Relaxed structures from a DFT study of B on C's site at the intrinsic stacking fault on (111) in SiC (F-43m)

They can include metastable forms and reference structures, such as a clean host or a free molecule. Learned potentials proposed many of the starting structures, and made any amorphous part.

A guest at one site (BC131Si132, charge -1), relaxed in r2SCAN:
264
Lattice="9.2414 -5.3355 0 0 10.671 0 0 0 27.6838" pbc="T T T"
C 4.621 -2.668 1.881
C 7.702 -2.668 1.882
C 0 0 1.882
C 3.081 0 1.882
C 6.161 0 1.881
C 1.54 2.668 1.882
C 4.62 2.667 1.882
C 7.701 2.667 1.881
C 0 5.336 1.881
C 3.081 5.336 1.881
C 6.161 5.335 1.881
C 1.54 8.004 1.882
Si 6.161 -3.557 2.506
Si 1.54 -0.889 2.507
Si 4.621 -0.89 2.506
Si 7.701 -0.89 2.506
Si 0 1.778 2.507
Si 3.08 1.778 2.507
Si 6.161 1.778 2.506
Si 1.54 4.446 2.506
Si 4.621 4.446 2.506
Si 7.701 4.446 2.506
Si 0 7.114 2.506
Si 3.081 7.114 2.506
C 6.161 -3.557 4.395
C 1.54 -0.889 4.395
C 4.621 -0.89 4.395
C 7.701 -0.89 4.395
C 0 1.778 4.395
C 3.08 1.778 4.395
C 6.161 1.778 4.395
C 1.54 4.446 4.395
C 4.621 4.446 4.395
C 7.701 4.446 4.395
C 0 7.114 4.395
C 3.081 7.114 4.395
Si 7.701 -4.447 5.022
Si 3.08 -1.779 5.022
Si 6.161 -1.779 5.021
Si 1.54 0.889 5.022
Si 4.621 0.889 5.022
Si 7.701 0.889 5.021
Si 0 3.557 5.022
Si 3.08 3.557 5.022
Si 6.161 3.557 5.021
Si 1.54 6.225 5.021
Si 4.621 6.224 5.021
Si 0 8.892 5.022
C 7.701 -4.447 6.908
C 3.08 -1.779 6.908
C 6.161 -1.779 6.908
C 1.54 0.889 6.908
C 4.621 0.889 6.908
C 7.701 0.889 6.907
C 0 3.557 6.908
C 3.08 3.557 6.908
C 6.161 3.557 6.908
C 1.54 6.224 6.908
C 4.621 6.224 6.907
C 0 8.892 6.908
Si 4.621 -2.668 7.537
Si 7.701 -2.668 7.537
Si 0 0 7.537
Si 3.08 0 7.537
Si 6.161 0 7.537
Si 1.54 2.667 7.537
Si 4.621 2.667 7.537
Si 7.701 2.667 7.537
Si 0 5.335 7.537
Si 3.081 5.335 7.537
Si 6.161 5.335 7.537
Si 1.54 8.003 7.537
C 4.62 -2.668 9.42
C 7.701 -2.668 9.421
C 0 -0.001 9.421
C 3.08 -0.001 9.421
C 6.161 0 9.42
C 1.54 2.667 9.421
C 4.621 2.667 9.421
C 7.701 2.667 9.42
C 0 5.335 9.42
C 3.081 5.335 9.42
C 6.161 5.335 9.42
C 1.54 8.002 9.421
Si 6.16 -3.557 10.052
Si 1.54 -0.89 10.052
Si 4.621 -0.89 10.051
Si 7.701 -0.89 10.052
Si 0 1.778 10.052
Si 3.081 1.778 10.052
Si 6.161 1.778 10.052
Si 1.54 4.446 10.051
Si 4.621 4.446 10.052
Si 7.701 4.446 10.051
Si 0 7.113 10.052
Si 3.08 7.113 10.052
C 6.16 -3.557 11.933
C 4.621 -0.89 11.931
C 7.7 -0.889 11.933
C -0.001 1.778 11.933
C 3.081 1.778 11.933
C 6.162 1.778 11.933
C 1.54 4.447 11.931
C 4.621 4.446 11.933
C 7.7 4.445 11.931
C 0 7.113 11.933
C 3.08 7.113 11.933
C 1.54 9.78 11.933
Si 3.082 -1.78 12.57
Si 6.161 -1.779 12.572
Si 1.54 0.889 12.572
Si 4.622 0.888 12.57
Si 7.701 0.889 12.572
Si 0 3.558 12.57
Si 3.08 3.558 12.57
Si 6.161 3.556 12.572
Si 9.24 3.556 12.57
Si 1.54 6.224 12.572
Si 4.621 6.224 12.572
Si 7.7 6.223 12.57
C 3.084 -1.781 14.452
C 6.161 -1.779 14.459
C 1.54 0.889 14.454
C 4.624 0.887 14.452
C 7.701 0.889 14.459
C 0 3.56 14.453
C 3.081 3.56 14.452
C 6.161 3.556 14.459
C 9.238 3.554 14.452
C 1.54 6.224 14.459
C 4.621 6.224 14.459
C 7.698 6.222 14.452
Si 6.161 -3.558 15.097
Si 9.236 -3.555 15.089
Si 4.62 -0.889 15.097
Si 7.701 -0.89 15.098
Si 3.086 1.781 15.089
Si 6.161 1.777 15.098
Si 1.54 4.444 15.097
Si 4.62 4.446 15.098
Si 7.702 4.446 15.097
Si 0 7.114 15.098
Si 3.081 7.114 15.098
Si 1.54 9.775 15.089
C 9.228 -3.55 16.959
C 4.62 -0.889 16.985
C 7.7 -0.888 16.984
C 3.093 1.785 16.959
C 6.163 1.778 16.984
C 1.54 4.444 16.985
C 4.622 4.447 16.984
C 7.702 4.446 16.985
C -0.001 7.112 16.984
C 3.081 7.112 16.984
C 6.159 7.114 16.984
C 1.54 9.766 16.959
Si 7.705 -4.444 17.619
Si 6.16 -1.778 17.616
Si 1.54 0.889 17.598
Si 4.617 0.892 17.619
Si 7.701 0.889 17.618
Si -0.001 3.551 17.619
Si 3.081 3.551 17.619
Si 6.162 3.557 17.616
Si 1.54 6.223 17.616
Si 4.621 6.224 17.618
Si 0.005 8.894 17.619
Si 3.076 8.894 17.619
C 6.163 -1.78 19.502
C 9.229 -1.752 19.503
B 1.54 0.889 19.505
C 4.65 0.886 19.503
C 7.701 0.889 19.503
C 9.224 3.532 19.503
C 3.093 3.584 19.503
C 6.159 3.555 19.502
C 1.54 6.227 19.502
C 4.621 6.224 19.503
C 7.671 6.221 19.503
C 3.098 8.868 19.503
Si 7.706 -2.671 20.123
Si 3.098 -0.011 20.136
Si 6.169 -0.002 20.125
Si 9.238 0.007 20.125
Si 1.54 2.688 20.136
Si 4.616 2.664 20.123
Si 7.696 2.661 20.125
Si 3.084 5.343 20.125
Si 6.153 5.334 20.125
Si 9.224 5.325 20.136
Si 1.54 8.009 20.123
Si 4.626 7.996 20.125
C 4.625 -2.67 22.021
C 7.704 -2.67 22.018
C 3.099 -0.011 22.045
C 6.165 -0.003 22.021
C 1.54 2.688 22.045
C 4.618 2.666 22.018
C 7.697 2.666 22.021
C 0.001 5.34 22.021
C 3.08 5.34 22.021
C 6.157 5.332 22.021
C 9.223 5.325 22.045
C 1.54 8.006 22.018
Si 6.164 -3.56 22.64
Si 1.54 -0.884 22.64
Si 7.705 -0.891 22.64
Si 0.005 1.775 22.64
Si 3.075 1.775 22.64
Si 6.158 1.776 22.64
Si 4.617 4.445 22.64
Si -0.001 7.117 22.64
Si 3.081 7.117 22.64
Si 4.625 -0.892 22.651
Si 7.697 4.443 22.651
Si 1.54 4.451 22.651
C 6.163 -3.559 24.536
C 1.54 -0.89 24.539
C 4.628 -0.894 24.545
C 7.703 -0.89 24.536
C 0 1.779 24.539
C 3.081 1.779 24.539
C 6.159 1.777 24.536
C 4.619 4.445 24.536
C 7.694 4.442 24.545
C 1.54 4.454 24.545
C 0 7.116 24.536
C 3.081 7.116 24.536
Si 3.082 -1.777 25.159
Si 6.165 -1.781 25.161
Si 1.54 0.889 25.158
Si 4.62 0.887 25.159
Si 7.701 0.889 25.156
Si 0.002 3.557 25.159
Si 3.079 3.557 25.159
Si 6.157 3.555 25.161
Si 1.54 6.229 25.161
Si 4.621 6.225 25.156
Si 7.702 6.223 25.159
Si -0.001 8.894 25.159
C 7.701 0.889 27.05
C 4.621 6.225 27.05
C 7.701 -4.447 27.052
C 3.081 -1.779 27.052
C 6.163 -1.78 27.053
C 1.54 0.889 27.052
C 4.621 0.889 27.052
C 0 3.557 27.052
C 3.08 3.557 27.052
C 6.159 3.555 27.053
C 1.54 6.227 27.053
C 0 8.892 27.052
Si 4.621 -2.668 27.674
Si 7.702 -2.669 27.676
Si 0 0 27.674
Si 3.08 0 27.674
Si 6.161 -0.001 27.674
Si 1.54 2.667 27.674
Si 4.62 2.667 27.676
Si 7.701 2.667 27.674
Si 0 5.336 27.674
Si 3.08 5.336 27.674
Si 6.161 5.335 27.674
Si 1.54 8.005 27.676

A guest at one site (BC131Si132, charge -1), relaxed in r2SCAN:
264
Lattice="9.2414 -5.3355 0 0 10.671 0 0 0 27.6838" pbc="T T T"
C 4.625 -2.669 1.883
C 7.703 -2.669 1.88
C 3.098 -0.01 1.906
C 6.165 -0.003 1.883
C 1.54 2.689 1.906
C 4.618 2.667 1.88
C 7.697 2.666 1.883
C 0.001 5.34 1.883
C 3.08 5.341 1.883
C 6.157 5.333 1.883
C 9.223 5.325 1.906
C 1.54 8.006 1.88
Si 6.164 -3.559 2.502
Si 1.54 -0.883 2.501
Si 4.625 -0.891 2.513
Si 7.705 -0.89 2.502
Si 0.005 1.776 2.501
Si 3.075 1.776 2.501
Si 6.158 1.776 2.502
Si 4.617 4.445 2.502
Si 7.697 4.444 2.513
Si 1.54 4.452 2.513
Si -0.001 7.118 2.502
Si 3.081 7.118 2.502
C 6.162 -3.558 4.398
C 1.54 -0.89 4.401
C 4.627 -0.893 4.407
C 7.703 -0.89 4.398
C -0.001 1.779 4.401
C 3.081 1.779 4.401
C 6.159 1.777 4.398
C 4.619 4.446 4.398
C 7.694 4.443 4.407
C 1.54 4.454 4.407
C 0 7.116 4.398
C 3.081 7.116 4.398
Si 7.702 -4.448 5.021
Si 3.081 -1.777 5.021
Si 6.164 -1.78 5.023
Si 1.54 0.889 5.019
Si 4.62 0.888 5.021
Si 7.701 0.89 5.018
Si 0.002 3.557 5.021
Si 3.079 3.557 5.021
Si 6.157 3.555 5.023
Si 9.24 3.559 5.021
Si 1.54 6.229 5.023
Si 4.621 6.225 5.018
C 7.701 -4.446 6.914
C 3.081 -1.778 6.914
C 6.163 -1.78 6.915
C 1.54 0.889 6.914
C 4.621 0.889 6.914
C 7.701 0.889 6.912
C 0 3.558 6.914
C 3.08 3.558 6.914
C 6.158 3.556 6.915
C 1.54 6.228 6.915
C 4.621 6.225 6.912
C 0 8.893 6.914
Si 4.621 -2.668 7.536
Si 7.702 -2.668 7.537
Si 0 0 7.536
Si 3.08 0 7.536
Si 6.161 0 7.536
Si 1.54 2.668 7.536
Si 4.619 2.667 7.537
Si 7.7 2.668 7.536
Si 0 5.336 7.536
Si 3.08 5.336 7.536
Si 6.16 5.335 7.536
Si 1.54 8.005 7.537
C 4.621 -2.668 9.427
C 7.702 -2.668 9.428
C 0 0 9.428
C 3.08 0 9.428
C 6.161 0 9.427
C 1.54 2.668 9.428
C 4.62 2.668 9.428
C 7.701 2.668 9.427
C 0 5.336 9.427
C 3.08 5.336 9.427
C 6.161 5.336 9.427
C 1.54 8.004 9.428
Si 6.161 -3.557 10.052
Si 1.54 -0.889 10.052
Si 4.621 -0.889 10.051
Si 7.701 -0.889 10.052
Si 0 1.779 10.052
Si 3.08 1.779 10.052
Si 6.161 1.779 10.052
Si 1.54 4.447 10.051
Si 4.62 4.446 10.052
Si 7.701 4.446 10.051
Si 0 7.114 10.052
Si 3.08 7.114 10.052
C 6.161 -3.557 11.94
C 1.54 -0.889 11.94
C 4.621 -0.889 11.94
C 7.701 -0.889 11.94
C 0 1.779 11.94
C 3.08 1.779 11.94
C 6.161 1.779 11.94
C 1.54 4.447 11.94
C 4.621 4.447 11.94
C 7.701 4.446 11.94
C 0 7.114 11.94
C 3.08 7.114 11.94
Si 7.701 -4.446 12.572
Si 3.08 -1.778 12.572
Si 6.161 -1.778 12.572
Si 1.54 0.889 12.572
Si 4.621 0.889 12.572
Si 7.701 0.889 12.572
Si 0 3.557 12.572
Si 3.08 3.557 12.572
Si 6.161 3.557 12.572
Si 1.54 6.225 12.572
Si 4.621 6.225 12.572
Si 0 8.893 12.572
C 7.701 -4.446 14.462
C 3.08 -1.778 14.462
C 6.161 -1.778 14.462
C 1.54 0.889 14.463
C 4.621 0.89 14.462
C 7.701 0.889 14.462
C 0 3.557 14.462
C 3.081 3.557 14.462
C 6.161 3.557 14.462
C 1.54 6.225 14.462
C 4.621 6.225 14.462
C 0 8.893 14.462
Si 6.161 -3.557 15.096
Si 1.54 -0.889 15.095
Si 4.62 -0.889 15.095
Si 7.701 -0.889 15.096
Si 0 1.779 15.095
Si 3.08 1.779 15.095
Si 6.161 1.779 15.096
Si 1.54 4.446 15.095
Si 4.621 4.447 15.096
Si 7.701 4.447 15.095
Si 0 7.114 15.096
Si 3.08 7.114 15.096
C 6.16 -3.557 16.985
C 1.54 -0.889 16.984
C 4.62 -0.889 16.984
C 7.701 -0.889 16.985
C 0 1.779 16.984
C 3.081 1.779 16.984
C 6.161 1.779 16.985
C 1.54 4.446 16.984
C 4.621 4.447 16.985
C 7.702 4.447 16.984
C 0 7.114 16.985
C 3.08 7.114 16.985
Si 7.701 -4.446 17.615
Si 3.08 -1.778 17.615
Si 6.16 -1.778 17.614
Si 1.54 0.889 17.615
Si 4.621 0.89 17.615
Si 7.701 0.889 17.616
Si 0 3.557 17.615
Si 3.081 3.557 17.615
Si 6.162 3.558 17.614
Si 1.54 6.224 17.614
Si 4.621 6.225 17.616
Si 0 8.893 17.615
C 7.701 -4.445 19.496
C 3.08 -1.779 19.495
C 6.158 -1.777 19.495
C 1.54 0.889 19.496
C 4.621 0.89 19.495
C 7.701 0.889 19.498
C -0.001 3.557 19.496
C 3.081 3.557 19.496
C 6.163 3.559 19.495
C 1.54 6.222 19.495
C 4.621 6.225 19.498
C 0 8.892 19.496
Si 4.62 -2.667 20.131
Si 7.698 -2.666 20.127
Si 0 0 20.13
Si 3.081 0 20.13
Si 6.16 0.001 20.131
Si 1.54 2.668 20.13
Si 4.624 2.67 20.127
Si 7.702 2.669 20.131
Si 0 5.335 20.131
Si 3.08 5.335 20.131
Si 6.162 5.336 20.131
Si 1.54 8 20.127
C 4.619 -2.667 22.013
C 7.695 -2.664 22.003
C 0 0 22.008
C 3.081 0 22.008
C 6.16 0.001 22.013
C 1.54 2.668 22.008
C 4.626 2.671 22.003
C 7.703 2.669 22.013
C 0 5.334 22.013
C 3.081 5.334 22.013
C 6.162 5.337 22.013
C 1.54 7.997 22.003
Si 6.16 -3.555 22.646
Si 9.235 -3.553 22.639
Si 4.618 -0.887 22.648
Si 7.699 -0.889 22.646
Si 3.087 1.783 22.639
Si 6.162 1.781 22.646
Si 1.54 4.443 22.648
Si 4.623 4.446 22.646
Si 7.704 4.448 22.648
Si 0.001 7.113 22.646
Si 3.079 7.113 22.646
Si 1.54 9.775 22.639
C 6.159 -3.555 24.528
C 9.227 -3.549 24.502
C 4.619 -0.888 24.531
C 7.699 -0.888 24.528
C 3.095 1.787 24.502
C 6.163 1.78 24.528
C 1.54 4.444 24.531
C 4.623 4.448 24.528
C 7.703 4.448 24.53
C 0 7.112 24.528
C 3.08 7.112 24.528
C 1.54 9.765 24.502
Si 1.54 0.889 25.138
Si 7.705 -4.442 25.164
Si 6.159 -1.777 25.162
Si 9.24 -1.783 25.164
Si 4.617 0.893 25.164
Si 7.701 0.889 25.162
Si 3.082 3.552 25.164
Si 6.163 3.558 25.162
Si 1.54 6.223 25.162
Si 4.621 6.225 25.162
Si 0.005 8.894 25.164
Si 3.075 8.894 25.164
C 6.163 -1.779 27.048
C 9.229 -1.751 27.049
B 1.54 0.89 27.047
C 4.651 0.887 27.049
C 7.701 0.889 27.048
C 9.224 3.533 27.049
C 3.093 3.585 27.049
C 6.159 3.556 27.048
C 1.54 6.227 27.048
C 4.621 6.225 27.048
C 7.671 6.222 27.049
C 3.098 8.868 27.049
Si 7.706 -2.67 27.668
Si 3.098 -0.01 27.68
Si 6.169 -0.001 27.671
Si 9.238 0.008 27.671
Si 1.54 2.688 27.68
Si 4.616 2.665 27.668
Si 7.696 2.662 27.671
Si 3.084 5.343 27.671
Si 6.153 5.335 27.671
Si 9.224 5.326 27.68
Si 1.54 8.009 27.668
Si 4.625 7.997 27.671

A guest at one site (BC131Si132, charge -1), relaxed in r2SCAN:
264
Lattice="9.2414 -5.3355 0 0 10.671 0 0 0 27.6838" pbc="T T T"
C 4.623 -2.669 1.879
C 7.689 -2.641 1.88
B 0.001 0 1.879
C 3.111 -0.003 1.88
C 6.162 0 1.88
C 7.684 2.643 1.88
C 1.554 2.695 1.88
C 4.62 2.666 1.879
C 0.001 5.337 1.879
C 3.081 5.335 1.88
C 6.131 5.333 1.88
C 1.558 7.978 1.88
Si 6.166 -3.56 2.5
Si 1.558 -0.9 2.512
Si 4.629 -0.89 2.502
Si 7.699 -0.882 2.502
Si 0.001 1.798 2.512
Si 3.076 1.775 2.5
Si 6.157 1.772 2.502
Si 4.613 4.445 2.502
Si 7.684 4.436 2.512
Si 1.544 4.453 2.502
Si 0.001 7.119 2.5
Si 3.086 7.107 2.502
C 6.164 -3.559 4.395
C 1.559 -0.9 4.421
C 4.625 -0.893 4.398
C 7.703 -0.885 4.398
C 0.001 1.799 4.421
C 3.079 1.777 4.395
C 6.157 1.777 4.398
C 4.618 4.443 4.398
C 7.684 4.436 4.421
C 1.54 4.451 4.398
C 0.001 7.117 4.395
C 3.086 7.112 4.398
Si 7.707 -4.45 5.016
Si 3.085 -1.781 5.028
Si 6.165 -1.78 5.017
Si 1.536 0.886 5.016
Si 4.618 0.887 5.017
Si 7.701 0.893 5.017
Si 0.001 3.562 5.028
Si 3.078 3.555 5.017
Si 6.157 3.554 5.028
Si 1.541 6.228 5.017
Si 4.624 6.222 5.017
Si 0.001 8.898 5.016
C 7.701 -4.446 6.916
C 3.088 -1.783 6.922
C 6.163 -1.78 6.913
C 1.541 0.889 6.916
C 4.62 0.888 6.913
C 7.701 0.891 6.913
C 0.001 3.565 6.922
C 3.079 3.556 6.913
C 6.155 3.553 6.922
C 1.541 6.227 6.913
C 4.623 6.223 6.913
C 0.001 8.892 6.916
Si 4.625 -2.67 7.538
Si 7.703 -2.668 7.536
Si 0.001 0 7.535
Si 3.08 -0.002 7.536
Si 6.162 0 7.533
Si 1.539 2.668 7.536
Si 4.618 2.665 7.538
Si 7.701 2.669 7.536
Si 0.001 5.339 7.538
Si 3.081 5.335 7.533
Si 6.162 5.334 7.536
Si 1.542 8.004 7.536
C 4.624 -2.669 9.431
C 7.702 -2.668 9.43
C 0.001 0 9.429
C 3.081 -0.001 9.43
C 6.161 0 9.427
C 1.541 2.668 9.43
C 4.619 2.666 9.431
C 7.701 2.667 9.43
C 0.001 5.338 9.431
C 3.081 5.335 9.427
C 6.161 5.335 9.43
C 1.541 8.003 9.43
Si 6.163 -3.558 10.052
Si 1.541 -0.889 10.051
Si 4.622 -0.89 10.051
Si 7.702 -0.889 10.051
Si 0.001 1.778 10.051
Si 3.08 1.778 10.052
Si 6.161 1.778 10.051
Si 1.541 4.447 10.051
Si 4.621 4.446 10.051
Si 7.702 4.446 10.051
Si 0.001 7.115 10.052
Si 3.082 7.114 10.051
C 6.162 -3.558 11.943
C 1.541 -0.89 11.942
C 4.622 -0.89 11.942
C 7.702 -0.889 11.942
C 0.001 1.778 11.942
C 3.08 1.778 11.943
C 6.161 1.778 11.942
C 1.541 4.446 11.942
C 4.621 4.446 11.942
C 7.702 4.446 11.942
C 0.001 7.114 11.943
C 3.081 7.114 11.942
Si 7.702 -4.447 12.572
Si 3.081 -1.779 12.571
Si 6.162 -1.779 12.571
Si 1.541 0.889 12.572
Si 4.621 0.889 12.571
Si 7.702 0.889 12.571
Si 0.001 3.557 12.571
Si 3.081 3.557 12.571
Si 6.161 3.557 12.571
Si 1.541 6.225 12.571
Si 4.621 6.224 12.571
Si 0.001 8.892 12.572
C 7.702 -4.447 14.465
C 3.081 -1.779 14.464
C 6.162 -1.779 14.465
C 1.541 0.889 14.465
C 4.621 0.889 14.465
C 7.702 0.889 14.465
C 0.001 3.557 14.464
C 3.081 3.557 14.465
C 6.161 3.557 14.464
C 1.541 6.225 14.465
C 4.621 6.224 14.465
C 0.001 8.892 14.465
Si 6.161 -3.557 15.095
Si 1.541 -0.89 15.095
Si 4.621 -0.89 15.095
Si 7.702 -0.89 15.095
Si 0.001 1.778 15.095
Si 3.081 1.778 15.095
Si 6.161 1.778 15.095
Si 1.541 4.446 15.095
Si 4.621 4.446 15.095
Si 7.702 4.446 15.095
Si 0.001 7.114 15.095
Si 3.081 7.114 15.095
C 6.161 -3.557 16.987
C 1.541 -0.889 16.986
C 4.621 -0.889 16.986
C 7.702 -0.89 16.986
C 0.001 1.778 16.986
C 3.081 1.778 16.987
C 6.162 1.778 16.986
C 1.541 4.446 16.986
C 4.621 4.446 16.986
C 7.702 4.446 16.986
C 0.001 7.114 16.987
C 3.081 7.114 16.986
Si 7.702 -4.447 17.614
Si 3.081 -1.779 17.614
Si 6.161 -1.779 17.615
Si 1.541 0.889 17.614
Si 4.621 0.889 17.615
Si 7.702 0.889 17.615
Si 0.001 3.556 17.614
Si 3.081 3.557 17.615
Si 6.162 3.557 17.614
Si 1.541 6.224 17.615
Si 4.621 6.225 17.615
Si 0.001 8.892 17.614
C 7.702 -4.447 19.498
C 3.08 -1.778 19.497
C 6.161 -1.779 19.498
C 1.541 0.889 19.498
C 4.622 0.889 19.498
C 7.702 0.888 19.498
C 0.001 3.556 19.497
C 3.081 3.557 19.498
C 6.162 3.557 19.497
C 1.541 6.224 19.498
C 4.621 6.225 19.498
C 0.001 8.892 19.498
Si 4.62 -2.667 20.129
Si 7.702 -2.668 20.129
Si 0.001 0 20.13
Si 3.081 0 20.129
Si 6.162 0 20.131
Si 1.541 2.668 20.129
Si 4.623 2.668 20.129
Si 7.702 2.667 20.129
Si 0.001 5.334 20.129
Si 3.081 5.335 20.131
Si 6.161 5.335 20.129
Si 1.541 8.003 20.129
C 4.619 -2.667 22.01
C 7.701 -2.668 22.011
C 0.001 0 22.011
C 3.081 0 22.011
C 6.162 0 22.014
C 1.542 2.667 22.011
C 4.624 2.669 22.01
C 7.702 2.667 22.011
C 0.001 5.332 22.01
C 3.081 5.335 22.014
C 6.161 5.336 22.011
C 1.54 8.002 22.011
Si 6.159 -3.556 22.642
Si 1.541 -0.89 22.645
Si 4.62 -0.889 22.646
Si 7.702 -0.891 22.646
Si 0.001 1.779 22.645
Si 3.084 1.78 22.642
Si 6.163 1.779 22.646
Si 1.541 4.445 22.646
Si 4.622 4.447 22.646
Si 7.701 4.446 22.645
Si 0.001 7.11 22.642
Si 3.08 7.114 22.646
C 6.156 -3.554 24.518
C 1.541 -0.89 24.523
C 4.62 -0.888 24.528
C 7.701 -0.891 24.528
C 0.001 1.779 24.523
C 3.087 1.782 24.518
C 6.163 1.779 24.528
C 1.541 4.444 24.528
C 4.623 4.447 24.528
C 7.701 4.446 24.523
C 0.001 7.107 24.518
C 3.079 7.114 24.528
Si 7.695 -4.443 25.154
Si 3.078 -1.777 25.164
Si 6.16 -1.779 25.162
Si 1.547 0.893 25.154
Si 4.622 0.891 25.162
Si 7.703 0.887 25.162
Si 0.001 3.554 25.164
Si 3.083 3.556 25.162
Si 6.164 3.558 25.164
Si 1.539 6.223 25.162
Si 4.621 6.226 25.162
Si 0.001 8.885 25.154
C 7.687 -4.438 27.017
C 3.079 -1.778 27.046
C 6.159 -1.778 27.043
C 1.555 0.897 27.017
C 4.624 0.891 27.043
C 7.702 0.886 27.043
C 0.001 3.555 27.046
C 3.084 3.558 27.043
C 6.163 3.558 27.046
C 1.541 6.222 27.043
C 4.619 6.226 27.043
C 0.001 8.876 27.017
Si 4.619 -2.667 27.677
Si 7.7 -2.673 27.679
Si 0.001 0 27.653
Si 3.077 0.004 27.679
Si 6.162 0 27.677
Si 1.542 2.662 27.679
Si 4.623 2.669 27.677
Si 7.707 2.669 27.679
Si 0.001 5.333 27.677
Si 3.081 5.335 27.677
Si 6.165 5.339 27.679
Si 1.536 8.004 27.679
